Relaxed structures from a DFT study of these cases:
- an O vacancy near the interface of amorphous Al2O3 on amorphous In3GaZn2O8
- an O vacancy with 2 N in place of 2 O beside it near the interface of amorphous Al2O3 on amorphous In3GaZn2O8

They can include metastable forms and reference structures, such as a clean host or a free molecule. Learned potentials proposed many of the starting structures, and made any amorphous part.

A periodic cell (Al52Ga10In30N2O155Zn20, charge +2, net moment 2 μB), relaxed in r2SCAN:
269
Lattice="11 0 0 0 11 0 0 0 26.1985" pbc="T T T"
O 1.019 4.922 0.026
O 0.41 10.129 0.211
In 8.338 3.467 0.312
O 7.572 9.403 0.257
In 2.572 3.593 0.62
O 5.613 7.031 0.63
Zn 3.607 0.274 0.722
Zn 6.915 0.151 0.827
O 9.258 5.147 1.03
Ga 5.734 5.123 1.072
In 3.537 7.369 1.136
In 9.45 9.222 1.094
O 5.964 3.086 1.168
O 1.404 7.812 1.219
In 10.995 6.258 1.334
O 3.84 5.121 1.414
Zn 0.067 2.287 1.585
O 9.206 2.202 1.678
O 3.32 9.612 1.683
O 3.33 1.922 1.823
Zn 1.376 9.755 2.017
O 9.424 7.526 2.374
O 5.876 10.947 2.487
O 0.866 0.668 2.627
O 1.321 3.391 2.621
O 8.836 10.525 2.628
Zn 8.452 5.718 2.697
In 5.258 2.004 2.801
O 6.542 5.51 2.768
O 4.048 7.147 3.213
Ga 2.228 1.748 3.438
Zn 3.967 5.028 3.396
Zn 8.832 2.689 3.471
In 4.269 9.582 3.501
Ga 10.325 0.042 3.589
O 0.541 6.425 3.559
O 0.214 9.372 3.704
O 7.123 1.949 3.889
O 9.388 4.465 4.008
Ga 10.175 7.683 4.088
O 3.628 0.556 4.156
O 4.61 3.421 4.219
In 7.217 10.693 4.195
Zn 2.343 7.064 4.268
In 0.544 4.358 4.352
In 6.226 6.755 4.479
O 10.023 1.514 4.619
O 5.904 8.964 4.655
O 2.518 5.205 4.82
O 8.395 7.095 4.89
O 2.936 8.752 5.087
O 1.734 2.371 5.167
Zn 1.137 9.345 5.466
O 8.816 10.172 5.537
In 6.31 2.862 5.598
O 6.744 4.924 5.777
Zn 4.259 0.753 5.944
O 10.745 7.972 5.902
O 6.317 0.622 5.98
In 8.831 4.978 6.019
In 3.017 3.818 6.204
O 4.982 6.695 6.184
O 10.95 4.684 6.382
In 9.161 1.066 6.453
In 4.541 8.621 6.561
In 8.666 8.394 6.683
Zn 1.28 1.272 6.794
O 4.541 2.532 6.765
O 8.195 2.949 6.755
Zn 0.14 6.429 7.113
O 1.278 10.329 7.073
Zn 5.697 5.367 7.416
O 4.258 10.507 7.458
O 9.096 6.492 7.573
O 6.761 8.757 7.635
O 10.642 1.436 7.899
O 2.049 2.784 7.879
In 6.303 10.897 8.018
O 3.867 4.823 8.076
O 8.221 0.557 8.279
O 1.352 7.34 8.259
Ga 0.793 9.114 8.363
O 4.049 8.132 8.664
O 9.915 9.212 8.713
In 4.002 2.714 8.839
In 7.834 2.814 8.854
O 5.925 1.802 9.004
In 0.339 3.129 9.028
O 6.799 4.744 8.995
Zn 8.563 5.696 9.226
In 3.051 6.356 9.217
O 9.551 4.056 9.459
In 6.063 7.945 9.475
In 3.614 10.025 9.574
In 9.678 0.255 9.68
O 3.281 1.023 9.866
O 1.458 9.812 9.996
O 5.766 9.962 10.071
O 7.923 7.318 10.282
Ga 9.45 8.346 10.327
O 1.806 4.114 10.445
O 5.024 6.415 10.525
O 10.905 1.629 10.611
O 8.025 1.72 10.718
Zn 1.636 0.87 10.754
Zn 5.973 1.563 10.918
O 4.677 3.3 10.861
Zn 6.044 4.749 10.879
O 10.687 7.186 10.898
O 2.321 6.778 11.138
Zn 1.26 8.403 11.358
O 9.618 9.857 11.405
In 0.604 5.479 11.526
Ga 3.04 3.41 11.735
O 3.558 9.334 11.811
Zn 5.497 9.883 12.066
In 9.288 2.293 12.192
Zn 7.574 6.861 12.239
O 2.285 1.874 12.373
N 7.25 4.967 12.442
In 4.08 6.95 12.361
O 10.466 3.956 12.454
O 5.542 0.756 12.554
O 3.826 4.749 12.785
O 5.941 8.068 12.754
Ga 9.962 9.382 13.226
O 8.643 8.04 13.318
O 10.381 1 13.414
O 0.721 8.62 13.35
O 0.94 5.723 13.638
Ga 1.119 1.534 13.732
In 2.794 9.604 13.698
Ga 6.34 1.335 14.089
N 7.891 2.441 14.07
Al 10.992 4.34 14.1
O 3.071 7.529 14.069
Al 7.858 4.333 14.152
O 1.732 0.073 14.606
Al 1.079 7.17 14.617
In 7.052 8.552 14.554
O 0.96 3.038 14.754
O 9.478 4.785 14.829
O 6.547 10.546 14.781
O 9.542 10.023 14.923
O 7.25 5.659 15.246
In 9.249 1.139 15.324
O 10.42 7.312 15.502
O 5.427 1.593 15.824
O 3.254 9.386 15.769
Al 8.995 6.217 15.92
O 5.712 7.712 15.946
O 4.119 5.827 15.997
Al 3.641 7.59 15.95
O 1.911 6.823 16.152
Al 9.976 8.89 16.214
Al 2.005 10.528 16.349
O 3.025 3.497 16.399
Al 5.808 5.839 16.363
Al 6.257 0.112 16.454
O 8.299 8.125 16.539
Al 1.316 2.721 16.568
O 10.463 2.146 16.711
Al 2.537 5.199 16.677
O 7.955 0.399 16.886
O 2.057 1.164 16.928
Al 4.614 2.86 16.864
O 0.448 9.683 16.921
O 5.85 4.144 17.117
O 0.662 4.344 17.12
O 8.947 5.203 17.395
O 5.632 9.804 17.424
Al 9.89 3.663 17.485
Al 6.689 8.211 17.481
O 8.147 2.916 17.868
O 3.876 7.768 17.878
O 6.675 6.38 17.957
Al 7.353 4.491 18.064
O 2.701 10.276 18.208
Al 8.029 1.274 18.419
O 4.326 1.974 18.367
Al 4.191 9.4 18.361
O 2.602 5.335 18.458
Al 2.619 1.164 18.718
Al 0.912 9.63 18.689
O 1.505 2.61 18.862
Al 2.764 6.974 18.987
Al 1.174 4.418 19.099
O 6.564 0.599 19.167
O 1.401 8.027 19.221
O 6.953 8.533 19.227
O 10.25 3.528 19.279
O 10.222 9.105 19.276
O 9.421 0.912 19.435
O 0.081 5.778 19.511
O 0.881 0.223 19.579
Al 10.974 1.883 19.589
Al 7.294 6.795 19.715
O 7.59 4.779 19.849
Al 5.156 1.545 19.912
Al 10.735 7.466 19.976
Al 9.506 5.064 20.1
O 8.989 6.837 20.146
O 4.623 9.366 20.145
Al 6.47 9.972 20.303
Al 9.551 10.354 20.285
O 3.461 0.902 20.373
O 3.501 6.793 20.57
O 5.987 2.849 20.911
O 1.872 4.347 20.936
O 5.99 6.394 20.872
O 8.05 10.195 21.103
O 0.491 1.912 21.323
Al 6.171 4.649 21.306
Al 4.886 7.766 21.317
O 5.649 0.366 21.392
Al 1.01 0.193 21.49
Al 3.875 10.509 21.478
O 2.168 9.851 21.574
Al 3.02 5.499 21.655
O 0.251 7.423 21.686
O 9.863 4.663 21.801
O 10.489 10.365 21.753
O 6.247 8.76 21.955
Al 1.445 3.103 22.12
Al 6.494 1.715 22.247
O 4.429 4.545 22.185
Al 1.801 8.163 22.429
Al 0.265 5.759 22.629
O 3.71 8.27 22.616
O 8.188 2.116 22.717
Al 7.651 9.467 22.662
O 7.231 4.754 22.819
O 2.851 2.359 22.947
Al 8.785 3.84 22.941
O 2.031 6.324 22.853
O 4.048 10.881 23.306
O 1.049 0.42 23.442
O 0.818 4.064 23.405
Al 10.531 9.951 23.447
Al 4.19 3.373 23.503
O 9.076 8.812 23.491
O 5.636 2.348 23.674
O 7.1 10.909 23.66
Al 2.705 0.837 23.861
O 0.844 8.813 23.907
O 10.269 5.948 24.078
O 5.081 6.348 24.072
Al 8.382 1.147 24.243
Al 4.174 7.788 24.234
Al 6.62 5.657 24.25
Al 5.442 10.665 24.377
Al 9.362 7.342 24.509
O 9.853 0.246 24.571
O 9.358 3.502 24.591
O 5.415 8.972 24.847
O 7.649 7.001 24.862
Al 0.037 4.08 24.974
Al 0.549 0.671 25.325
O 4.032 3.331 25.276
O 2.86 7.955 25.383
O 2.369 0.671 25.536
Al 5.704 2.523 25.6
O 6.6 4.487 25.583
O 7.48 1.702 25.658
Al 1.105 8.472 25.672
O 5.225 0.669 25.832
O 0.46 2.403 25.839
Al 6.594 8.087 25.845
O 10.317 7.831 25.913

A periodic cell (Al52Ga10In30N2O155Zn20), relaxed in r2SCAN:
269
Lattice="11 0 0 0 11 0 0 0 26.1985" pbc="T T T"
O 1.039 4.9 0.023
O 0.427 10.117 0.205
In 8.332 3.43 0.332
O 7.588 9.38 0.26
In 2.585 3.565 0.646
O 5.613 7.017 0.614
Zn 3.619 0.246 0.723
Zn 6.925 0.135 0.809
O 9.29 5.112 0.988
Ga 5.752 5.109 1.062
In 3.532 7.339 1.113
In 9.456 9.175 1.131
O 5.993 3.059 1.159
O 1.403 7.795 1.197
In 0.021 6.226 1.343
O 3.867 5.089 1.408
Zn 0.07 2.205 1.603
O 9.206 2.155 1.682
O 3.346 9.584 1.67
O 3.369 1.89 1.822
Zn 1.405 9.727 2.018
O 9.464 7.471 2.394
O 5.93 10.896 2.473
O 1.344 3.331 2.584
O 0.894 0.618 2.654
O 6.604 5.492 2.729
Zn 8.526 5.63 2.698
O 8.897 10.477 2.66
In 5.305 1.954 2.802
O 4.05 7.128 3.158
Ga 2.281 1.689 3.445
Zn 4.055 5.017 3.408
Zn 8.887 2.598 3.51
O 0.587 6.368 3.537
In 4.333 9.496 3.481
O 0.276 9.301 3.708
Ga 10.373 10.958 3.663
O 7.161 1.882 3.881
O 9.44 4.392 3.988
O 3.701 0.498 4.112
Ga 10.23 7.619 4.128
O 4.7 3.398 4.193
In 7.282 10.635 4.217
In 0.612 4.296 4.322
Zn 2.39 7.013 4.272
In 6.385 6.675 4.489
O 5.997 8.882 4.602
O 10.054 1.433 4.673
O 2.58 5.152 4.79
O 8.496 7.048 4.918
O 3.032 8.682 5.08
O 1.808 2.325 5.157
Zn 1.244 9.293 5.445
O 8.899 10.069 5.547
In 6.384 2.791 5.615
O 6.861 4.841 5.761
Zn 4.343 0.722 5.892
O 10.866 7.897 5.927
O 6.424 0.557 5.997
In 8.925 4.838 6.058
O 5.066 6.57 6.098
In 3.07 3.809 6.231
O 0.028 4.592 6.312
In 9.247 0.931 6.549
In 4.691 8.495 6.536
O 4.593 2.478 6.73
O 8.266 2.825 6.753
In 8.726 8.309 6.77
Zn 1.333 1.259 6.859
Zn 0.197 6.293 7.114
O 1.346 10.267 7.052
O 4.356 10.417 7.305
Zn 5.819 5.327 7.435
O 9.168 6.363 7.573
O 6.759 8.675 7.651
O 2.12 2.79 7.879
O 10.714 1.413 7.96
O 3.971 4.802 8.035
In 6.381 10.832 8.055
Ga 0.775 8.938 8.239
O 1.357 7.158 8.31
O 8.348 0.36 8.374
O 4.045 8.023 8.591
O 9.932 9.021 8.607
In 4.115 2.722 8.838
O 6.054 1.759 8.946
In 7.94 2.79 8.86
O 6.912 4.721 8.99
In 0.531 3.027 9.228
In 3.477 10.023 9.196
Zn 8.702 5.644 9.315
In 3.082 6.24 9.31
O 9.672 3.941 9.431
In 5.988 7.916 9.591
O 3.354 0.989 9.7
In 9.822 0.318 9.845
O 1.451 9.672 9.787
O 5.553 9.939 10.015
O 7.867 7.353 10.226
Ga 9.475 8.262 10.236
O 2.029 4.317 10.403
O 4.976 6.343 10.593
O 0.298 1.476 10.653
O 8.17 1.678 10.725
O 4.785 3.288 10.801
Zn 6.061 1.639 10.888
Zn 6.155 4.764 10.984
O 10.182 6.731 10.97
Zn 2.051 0.766 11.059
O 2.309 7.008 11.195
O 9.766 9.725 11.348
Zn 1.452 8.723 11.457
In 0.769 5.574 11.574
Ga 3.259 3.566 11.847
O 3.005 10.079 11.852
Zn 5.07 10.113 11.926
Zn 8.414 6.415 12.089
In 8.988 2.789 12.233
N 7.615 4.692 12.313
O 10.715 3.938 12.389
O 5.494 0.889 12.516
O 2.412 2.063 12.489
In 4.02 6.75 12.537
O 5.357 8.397 12.78
O 3.773 4.809 13.014
O 8.476 8.003 13.24
Ga 9.867 9.276 13.199
O 10.215 1.331 13.346
O 0.639 8.637 13.327
Ga 0.999 1.686 13.604
O 0.884 5.828 13.685
In 2.76 9.734 13.83
Ga 6.245 1.378 14.093
Al 7.747 4.399 14.149
Al 10.972 4.41 14.064
O 2.94 7.662 14.14
N 7.733 2.512 14.203
In 6.778 8.537 14.302
O 1.545 0.203 14.619
Al 1.045 7.257 14.643
O 6.486 10.562 14.746
O 0.926 3.128 14.759
O 9.425 4.857 14.76
O 9.512 10.079 14.831
In 9.189 1.21 15.237
O 7.181 5.746 15.222
O 10.361 7.4 15.474
O 5.336 1.579 15.856
Al 8.936 6.29 15.881
O 5.642 7.776 15.916
O 3.141 9.496 15.873
O 4.051 5.904 16.023
Al 3.541 7.657 15.987
O 1.83 6.866 16.215
Al 9.871 8.973 16.171
Al 5.747 5.895 16.344
Al 1.842 10.647 16.348
Al 6.231 0.115 16.415
O 2.983 3.538 16.417
Al 1.258 2.769 16.494
O 8.265 8.162 16.546
O 10.407 2.182 16.681
Al 2.492 5.237 16.686
O 7.927 0.404 16.866
Al 4.569 2.887 16.858
O 0.336 9.766 16.947
O 1.989 1.246 16.989
O 5.801 4.185 17.084
O 0.629 4.347 17.176
O 8.899 5.223 17.343
Al 6.662 8.268 17.429
O 5.58 9.847 17.422
Al 9.839 3.678 17.478
O 8.09 2.941 17.866
O 6.626 6.422 17.931
O 3.813 7.828 17.891
Al 7.309 4.525 18.022
Al 4.119 9.47 18.34
O 2.619 10.349 18.276
Al 7.993 1.291 18.388
O 4.287 2.042 18.395
O 2.565 5.364 18.477
Al 2.593 1.237 18.745
Al 0.85 9.669 18.708
O 1.472 2.635 19
Al 2.709 7.011 18.985
Al 1.13 4.439 19.094
O 6.531 0.627 19.164
O 1.346 8.059 19.224
O 6.915 8.566 19.2
O 10.185 3.549 19.283
O 10.173 9.123 19.311
O 9.36 0.958 19.45
O 0.033 5.8 19.511
Al 10.92 1.918 19.642
O 0.767 0.231 19.652
Al 7.252 6.832 19.678
O 7.543 4.811 19.821
Al 5.133 1.577 19.913
Al 10.689 7.487 19.98
Al 9.462 5.084 20.099
O 4.59 9.404 20.136
O 8.94 6.856 20.155
Al 6.446 10.005 20.271
Al 9.541 10.404 20.295
O 3.437 0.942 20.395
O 3.455 6.831 20.571
O 5.952 6.422 20.848
O 5.973 2.875 20.91
O 1.816 4.402 20.974
O 8.024 10.209 21.087
Al 6.157 4.679 21.283
Al 4.854 7.802 21.287
O 5.631 0.391 21.392
O 0.424 1.935 21.388
Al 0.961 0.212 21.534
Al 3.846 10.537 21.473
O 2.137 9.875 21.589
Al 2.997 5.532 21.663
O 0.234 7.427 21.686
O 9.839 4.672 21.797
O 10.437 10.386 21.799
O 6.218 8.775 21.945
Al 1.422 3.124 22.131
Al 6.483 1.737 22.235
O 4.407 4.565 22.174
Al 1.782 8.178 22.427
Al 0.254 5.76 22.63
O 3.695 8.286 22.612
Al 7.631 9.47 22.637
O 8.177 2.124 22.71
O 7.215 4.766 22.805
O 2.839 2.382 22.948
Al 8.774 3.851 22.945
O 2.018 6.348 22.876
O 4.036 10.895 23.306
O 0.8 4.073 23.427
O 1.052 0.433 23.465
Al 4.183 3.393 23.5
O 9.037 8.797 23.489
Al 10.486 9.925 23.47
O 5.629 2.363 23.665
O 7.096 10.906 23.651
Al 2.707 0.863 23.873
O 0.821 8.815 23.908
O 10.24 5.952 24.065
O 5.061 6.338 24.072
Al 8.382 1.145 24.229
Al 6.603 5.651 24.248
Al 4.166 7.787 24.221
Al 5.439 10.66 24.36
Al 9.338 7.335 24.514
O 9.841 0.233 24.579
O 9.345 3.49 24.592
O 5.415 8.967 24.837
O 7.631 6.988 24.863
Al 0.03 4.046 24.999
Al 0.551 0.655 25.324
O 4.029 3.323 25.274
O 2.854 7.958 25.368
O 2.377 0.693 25.549
O 7.479 1.685 25.645
Al 5.703 2.515 25.592
O 6.598 4.471 25.57
Al 1.096 8.467 25.669
O 5.226 0.66 25.816
O 0.432 2.378 25.847
Al 6.59 8.083 25.844
O 10.304 7.829 25.908

A periodic cell (Al52Ga10In30N2O155Zn20, charge +2, net moment 2 μB), relaxed in r2SCAN:
269
Lattice="11 0 0 0 11 0 0 0 26.1985" pbc="T T T"
O 1.064 4.928 0.019
O 0.435 10.125 0.22
In 8.36 3.417 0.328
O 7.612 9.375 0.27
In 2.594 3.575 0.61
O 5.651 7.018 0.633
Zn 3.629 0.249 0.694
Zn 6.931 0.132 0.776
O 9.343 5.083 1.01
Ga 5.785 5.111 1.056
In 3.565 7.336 1.103
In 9.48 9.181 1.131
O 6.021 3.056 1.17
O 1.431 7.811 1.228
In 0.046 6.244 1.341
O 3.894 5.088 1.398
Zn 0.086 2.223 1.588
O 9.223 2.13 1.688
O 3.379 9.594 1.663
O 3.408 1.901 1.803
Zn 1.435 9.728 2.014
O 9.514 7.479 2.421
O 6.005 10.891 2.482
O 1.365 3.333 2.577
O 0.932 0.603 2.674
O 6.655 5.483 2.737
Zn 8.577 5.627 2.697
O 8.964 10.451 2.71
In 5.339 1.954 2.809
O 4.112 7.123 3.155
Ga 2.334 1.691 3.385
Zn 4.08 5.024 3.374
In 4.428 9.506 3.428
Zn 8.926 2.587 3.504
O 0.615 6.397 3.619
Ga 10.428 10.973 3.697
O 0.32 9.304 3.8
O 7.187 1.88 3.903
O 9.48 4.383 4.008
O 3.822 0.527 4.085
O 4.73 3.428 4.226
Ga 10.282 7.657 4.163
In 7.365 10.619 4.215
In 0.653 4.289 4.327
Zn 2.443 7.031 4.251
In 6.423 6.67 4.469
O 6.072 8.886 4.598
O 10.048 1.424 4.723
O 2.605 5.165 4.786
O 8.594 7.054 4.954
O 3.122 8.709 5.034
O 1.9 2.314 5.094
Zn 1.368 9.337 5.448
In 6.466 2.815 5.625
O 8.952 10.024 5.61
Zn 4.493 0.724 5.843
O 6.902 4.859 5.768
O 6.682 0.587 6.11
In 3.245 3.798 6.13
In 8.955 4.804 6.064
O 5.155 6.594 6.122
O 0.005 7.931 6.116
O 0.046 4.448 6.358
In 4.754 8.525 6.489
In 9.108 0.932 6.563
Zn 1.409 1.243 6.665
O 4.705 2.444 6.739
In 8.698 8.253 6.778
O 8.28 2.872 6.874
Zn 0.219 6.165 7.075
O 1.566 10.157 7.157
O 4.48 10.456 7.245
Zn 5.883 5.342 7.462
O 9.187 6.301 7.602
O 2.189 2.798 7.745
O 6.778 8.714 7.673
O 10.839 1.291 7.768
O 4.04 4.786 8.033
Ga 0.73 8.677 8.06
In 6.448 10.857 8.17
O 1.28 6.952 8.406
O 3.918 8.047 8.494
O 8.449 0.519 8.629
O 9.886 8.949 8.561
In 4.108 2.686 8.806
In 3.247 10.065 8.916
In 7.894 2.744 8.985
In 0.566 3.061 8.955
O 6.013 1.726 9.087
O 6.956 4.764 9.075
In 3.057 6.205 9.303
Zn 8.799 5.582 9.358
In 10.372 10.955 9.421
O 9.732 3.788 9.535
In 5.863 7.958 9.516
O 3.166 0.984 9.583
O 1.214 9.627 9.684
O 5.402 9.956 9.921
Ga 9.345 8.285 10.238
O 7.702 7.489 10.286
O 1.931 4.367 10.373
O 0.253 1.499 10.516
O 4.878 6.434 10.601
O 4.645 3.351 10.767
O 9.957 6.615 10.841
Zn 6.018 4.822 10.909
Zn 2.092 0.837 11.118
Zn 5.942 1.843 11.075
O 7.804 2.344 11.1
O 2.209 7.065 11.17
O 9.79 9.731 11.299
Zn 1.371 8.816 11.479
In 0.664 5.658 11.553
In 9.72 2.379 11.688
Zn 4.947 10.224 11.733
Ga 3.135 3.677 11.818
O 2.865 10.14 11.831
Zn 8.232 6.56 12.054
O 10.567 4.058 12.401
N 7.261 4.966 12.445
O 2.295 2.173 12.472
In 3.883 6.812 12.53
O 5.279 0.93 12.603
O 5.059 8.645 12.932
O 3.781 4.857 12.98
O 8.329 8.115 13.2
Ga 9.818 9.283 13.172
O 0.503 8.536 13.257
O 10.309 1.281 13.384
O 0.877 5.791 13.677
Ga 1.119 1.613 13.77
In 3.121 9.723 13.833
Al 10.949 4.387 14.086
O 2.836 7.672 14.147
Ga 6.071 1.339 14.171
Al 7.761 4.414 14.171
In 6.672 8.598 14.322
N 7.583 2.506 14.38
O 1.7 0.084 14.576
Al 0.999 7.262 14.607
O 0.895 3.101 14.807
O 9.399 4.831 14.782
O 9.494 10.081 14.826
O 6.438 10.596 14.818
O 7.157 5.717 15.245
In 9.214 1.167 15.273
O 10.313 7.382 15.437
O 5.298 1.587 15.925
Al 8.902 6.3 15.913
O 5.63 7.75 15.919
O 3.241 9.465 15.897
O 4.008 5.886 16.013
Al 3.486 7.623 16.015
O 1.777 6.866 16.207
Al 9.866 8.953 16.16
Al 1.897 10.579 16.339
O 2.941 3.536 16.44
Al 5.705 5.883 16.357
Al 6.223 0.133 16.516
Al 1.237 2.758 16.591
O 8.256 8.153 16.553
O 10.376 2.179 16.706
Al 2.427 5.236 16.686
O 7.934 0.43 16.873
O 1.974 1.197 16.948
Al 4.517 2.909 16.915
O 0.352 9.727 16.91
O 5.767 4.184 17.109
O 0.585 4.372 17.164
O 8.876 5.238 17.363
Al 6.661 8.244 17.446
O 5.587 9.811 17.443
Al 9.816 3.699 17.491
O 8.069 2.956 17.855
O 6.604 6.413 17.942
O 3.797 7.791 17.898
Al 7.284 4.538 18.042
O 2.619 10.312 18.249
Al 4.116 9.431 18.343
Al 7.988 1.314 18.408
O 4.236 2.028 18.418
O 2.536 5.358 18.472
Al 2.547 1.187 18.744
Al 0.839 9.652 18.689
O 1.432 2.63 18.893
Al 2.692 6.994 19.004
O 6.504 0.633 19.127
Al 1.113 4.442 19.11
O 1.334 8.052 19.231
O 6.917 8.555 19.212
O 10.169 3.551 19.291
O 10.166 9.127 19.297
O 9.356 0.954 19.453
O 0.025 5.798 19.536
O 0.797 0.24 19.605
Al 10.907 1.916 19.623
Al 7.246 6.827 19.702
O 7.537 4.81 19.835
Al 5.102 1.567 19.922
Al 10.68 7.489 19.993
Al 9.451 5.088 20.118
O 4.581 9.384 20.137
O 8.934 6.859 20.17
Al 6.432 9.987 20.279
Al 9.521 10.394 20.292
O 3.402 0.918 20.403
O 3.452 6.815 20.576
O 5.963 2.864 20.908
O 1.835 4.365 20.949
O 5.947 6.412 20.864
O 8.011 10.213 21.088
Al 6.149 4.668 21.295
Al 4.85 7.787 21.296
O 5.622 0.383 21.375
O 0.449 1.93 21.351
Al 0.976 0.206 21.504
Al 3.836 10.512 21.474
O 2.129 9.852 21.581
Al 2.996 5.509 21.657
O 0.218 7.43 21.702
O 9.832 4.679 21.815
O 10.445 10.391 21.776
O 6.215 8.771 21.945
Al 1.431 3.11 22.131
Al 6.484 1.724 22.229
O 4.41 4.559 22.184
Al 1.78 8.165 22.429
Al 0.252 5.757 22.63
O 3.694 8.277 22.618
Al 7.637 9.456 22.638
O 8.181 2.111 22.705
O 7.212 4.752 22.811
Al 8.768 3.834 22.946
O 2.014 6.335 22.86
O 2.847 2.374 22.952
O 4.036 10.881 23.303
O 1.049 0.43 23.449
O 0.806 4.069 23.415
Al 4.193 3.38 23.5
O 9.057 8.797 23.488
Al 10.507 9.936 23.454
O 7.1 10.895 23.647
O 5.638 2.348 23.666
Al 2.705 0.851 23.861
O 0.831 8.816 23.914
O 10.283 5.94 24.105
O 5.077 6.338 24.096
Al 8.384 1.129 24.22
Al 4.178 7.786 24.225
Al 6.62 5.647 24.251
Al 5.442 10.654 24.352
Al 9.368 7.336 24.516
O 9.851 0.232 24.579
O 9.35 3.5 24.592
O 5.427 8.965 24.847
O 7.658 6.983 24.862
Al 0.025 4.11 24.983
Al 0.549 0.671 25.318
O 4.053 3.322 25.276
O 2.864 7.953 25.377
O 2.374 0.694 25.54
O 7.493 1.679 25.643
Al 5.722 2.514 25.591
O 6.624 4.468 25.58
Al 1.112 8.475 25.673
O 5.241 0.656 25.814
O 0.449 2.402 25.847
Al 6.614 8.079 25.84
O 10.329 7.821 25.924
